Relaxed surfaces of RuNi2Re3O11F (Amm2)

Miller indices refer to the conventional cell with roughly a = 8.7 Å, b = 6.8 Å, c = 6.6 Å. A slab's termination, or an adsorbate's site, needn't be the most stable one. Unless it was free, the lattice is the bulk crystal's, which may come from another functional.

A (010) slab with CO added as an adsorbate (CF3Ni6O34Re9Ru3, net moment 6 μB), relaxed in RPBE with the first 36 atoms held:
56
Lattice="6.6959 0 0 0 8.8105 0 0 0 24.3919" pbc="T T F"
O 6.687 0 5.954
O 6.695 2.944 6.26
O 6.695 5.867 6.26
Re 0.015 1.319 7.422
O 1.915 1.377 7.444
F 1.985 4.405 7.419
O 4.616 4.405 7.414
O 1.915 7.434 7.444
Re 0.015 7.492 7.422
O 4.796 1.381 7.456
Re 6.427 4.405 7.456
O 4.796 7.429 7.456
Ru 3.357 0 7.556
Ni 3.367 2.834 7.655
Ni 3.367 5.977 7.655
O 6.692 2.968 8.737
O 6.692 5.842 8.737
O 0.007 0 8.931
O 3.341 0 9.475
O 3.334 2.921 9.685
O 3.334 5.89 9.685
Ru 0.004 0 10.946
O 1.454 1.383 10.946
Re 3.358 1.362 10.946
O 5.243 1.374 10.946
Ni 0.046 2.864 10.946
O 1.316 4.405 10.946
Re 3.115 4.405 10.946
F 5.253 4.405 10.946
Ni 0.046 5.946 10.946
O 1.454 7.428 10.946
Re 3.358 7.448 10.946
O 5.243 7.437 10.946
O 3.334 2.921 12.207
O 3.334 5.89 12.207
O 3.341 0 12.416
O 0 0.001 12.94
O 6.685 2.972 13.139
O 6.685 5.841 13.139
Ni 3.353 2.824 14.221
Ni 3.353 5.986 14.221
Re 0.004 1.33 14.428
O 1.888 1.399 14.438
O 4.808 1.401 14.429
F 1.982 4.406 14.447
Re 6.418 4.408 14.443
O 1.888 7.412 14.437
O 4.806 7.41 14.427
Re 0.004 7.486 14.43
O 4.61 4.406 14.467
Ru 3.346 0.002 14.585
O 0.002 2.967 15.619
O 0 5.848 15.619
O 6.677 0 15.889
C 3.351 0.003 16.446
O 3.353 0.003 17.603

A (010) slab with H2O added as an adsorbate (F3H2Ni6O34Re9Ru3, net moment 6 μB), relaxed in RPBE with the first 36 atoms held:
57
Lattice="6.6959 0 0 0 8.8105 0 0 0 24.3919" pbc="T T F"
O 6.687 0 5.954
O 6.695 2.944 6.26
O 6.695 5.867 6.26
Re 0.015 1.319 7.422
O 1.915 1.377 7.444
F 1.985 4.405 7.419
O 4.616 4.405 7.414
O 1.915 7.434 7.444
Re 0.015 7.492 7.422
O 4.796 1.381 7.456
Re 6.427 4.405 7.456
O 4.796 7.429 7.456
Ru 3.357 0 7.556
Ni 3.367 2.834 7.655
Ni 3.367 5.977 7.655
O 6.692 2.968 8.737
O 6.692 5.842 8.737
O 0.007 0 8.931
O 3.341 0 9.475
O 3.334 2.921 9.685
O 3.334 5.89 9.685
Ru 0.004 0 10.946
O 1.454 1.383 10.946
Re 3.358 1.362 10.946
O 5.243 1.374 10.946
Ni 0.046 2.864 10.946
O 1.316 4.405 10.946
Re 3.115 4.405 10.946
F 5.253 4.405 10.946
Ni 0.046 5.946 10.946
O 1.454 7.428 10.946
Re 3.358 7.448 10.946
O 5.243 7.437 10.946
O 3.334 2.921 12.207
O 3.334 5.89 12.207
O 3.341 0 12.416
O 0.056 0.002 12.952
O 0.037 2.946 13.143
O 0.038 5.854 13.141
Ni 3.412 2.828 14.213
Ni 3.414 5.982 14.218
O 4.829 1.397 14.374
O 4.652 4.402 14.449
Re 6.463 4.401 14.414
O 4.838 7.409 14.364
Ru 3.415 8.801 14.391
Re 0.054 1.323 14.451
O 1.942 1.357 14.505
F 2.011 4.403 14.478
Re 0.057 7.476 14.451
O 1.937 7.454 14.485
O 0.013 2.933 15.624
O 0.015 5.867 15.622
O 6.596 8.808 15.939
O 3.754 8.704 16.576
H 4.739 8.796 16.64
H 3.368 0.638 17.069
